Relaxed surfaces of TlPbO3 (R-3)

Miller indices refer to the conventional cell with roughly a = 5.8 Å, c = 15.2 Å. A slab's termination, or an adsorbate's site, needn't be the most stable one. Unless it was free, the lattice is the bulk crystal's, which may come from another functional.

A (0001) slab (18 O, 6 Pb and 6 Tl atoms), relaxed in r2SCAN with the first 12 atoms held:
30
Lattice="5.8869 0 0 -2.9435 5.0982 0 0 0 28.7345" pbc="T T F"
Pb 0 0 11.414
Pb 0 3.399 12.265
O 4.183 0.031 13.103
O 0.879 1.46 13.103
O 3.768 3.607 13.103
Tl 2.943 1.699 13.955
Tl 0 0 14.78
O 2.064 0.239 15.632
O 4.648 1.668 15.632
O 2.119 3.191 15.632
Pb 0 3.399 16.469
Pb 2.943 1.699 17.32
Pb 0 0 7.253
O 3.981 0.099 8.391
O 1.038 1.601 8.391
O 3.811 3.398 8.391
Tl 0 3.399 8.976
Tl 2.943 1.699 9.55
O -0.887 1.891 10.78
O 1.75 3.384 10.78
O -0.862 4.921 10.78
O 0.862 1.876 17.954
O -1.75 3.413 17.954
O 0.887 4.907 17.954
Tl 0 0 19.184
Tl 0 3.399 19.759
O 1.905 0.098 20.344
O 4.849 1.601 20.344
O 2.076 3.399 20.344
Pb 2.943 1.699 21.481

A (0001) slab (18 O, 6 Pb and 6 Tl atoms), relaxed in r2SCAN with the first 12 atoms held:
30
Lattice="5.8869 0 0 -2.9435 5.0982 0 0 0 28.7601" pbc="T T F"
Tl 0 0 11.44
Tl 0 3.399 12.265
O -0.825 1.492 13.117
O 2.064 3.638 13.117
O -1.239 5.067 13.117
Pb 2.943 1.699 13.955
Pb 0 0 14.805
O 3.768 0.208 15.643
O 1.239 1.731 15.643
O 3.823 3.16 15.643
Tl 0 3.399 16.495
Tl 2.943 1.699 17.32
Tl 0 0 6.997
O 2.112 0.079 8.327
O 4.763 1.79 8.327
O 1.956 3.23 8.327
Pb 0 3.399 9.093
Pb 2.943 1.699 9.489
O 0.96 1.91 10.668
O -1.769 3.312 10.668
O 0.809 4.975 10.668
O -0.809 1.823 18.092
O 1.769 3.486 18.092
O -0.96 4.887 18.092
Pb 0 0 19.271
Pb 0 3.399 19.667
O 0.831 1.621 20.433
O -1.956 3.568 20.433
O 1.124 5.008 20.433
Tl 2.943 1.699 21.763
